Relaxed surfaces of PrBi2O4Cl (P4/mmm)

Miller indices refer to the conventional cell with roughly a = 3.9 Å, c = 9.0 Å. A slab's termination, or an adsorbate's site, needn't be the most stable one. Unless it was free, the lattice is the bulk crystal's, which may come from another functional.

A (100) slab (6 Bi, 3 Cl, 12 O and 3 Pr atoms), relaxed in r2SCAN+rVV10 with the first 12 atoms held:
24
Lattice="3.9324 0 0 0 8.9627 0 0 0 27.3571" pbc="T T F"
O 0 1.481 11.712
Bi 1.966 2.57 11.712
Bi 1.966 6.393 11.712
O 0 7.481 11.712
Pr 0 0 13.679
O 1.966 1.481 13.679
Cl 0 4.481 13.679
O 1.966 7.481 13.679
O 0 1.481 15.645
Bi 1.966 2.57 15.645
Bi 1.966 6.393 15.645
O 0 7.481 15.645
O 0 7.499 7.712
Bi 1.966 6.431 7.972
Cl 0 4.665 9.567
Pr 0 0.095 9.759
O 1.966 7.442 9.758
O 1.966 1.355 9.908
O 1.966 7.608 17.449
O 1.966 1.521 17.599
Pr 0 8.868 17.598
Cl 0 4.298 17.79
Bi 1.966 2.531 19.385
O 0 1.464 19.645

A (100) slab (10 Bi, 5 Cl, 20 O and 5 Pr atoms), relaxed in r2SCAN+rVV10 with the first 12 atoms held:
40
Lattice="3.9324 0 0 0 8.9627 0 0 0 35.2218" pbc="T T F"
O 0 1.481 15.645
Bi 1.966 2.57 15.645
Bi 1.966 6.393 15.645
O 0 7.481 15.645
Pr 0 0 17.611
O 1.966 1.481 17.611
Cl 0 4.481 17.611
O 1.966 7.481 17.611
O 0 1.481 19.577
Bi 1.966 2.57 19.577
Bi 1.966 6.393 19.577
O 0 7.481 19.577
O 0 7.294 7.75
Bi 1.966 6.222 8.031
Cl 0 4.474 9.611
Pr 0 8.852 9.747
O 1.966 1.168 9.848
O 1.966 7.258 9.795
Bi 1.966 2.441 11.561
O 0 1.428 11.694
O 0 7.427 11.706
Bi 1.966 6.312 11.851
Pr 0 0.038 13.679
O 1.966 1.498 13.675
Cl 0 4.516 13.691
O 1.966 7.475 13.689
O 1.966 1.488 21.532
Cl 0 4.447 21.531
O 1.966 7.465 21.547
Pr 0 8.925 21.543
Bi 1.966 2.65 23.371
O 0 1.535 23.516
O 0 7.535 23.528
Bi 1.966 6.522 23.661
O 1.966 1.704 25.426
O 1.966 7.795 25.374
Pr 0 0.111 25.475
Cl 0 4.489 25.611
Bi 1.966 2.74 27.191
O 0 1.669 27.472
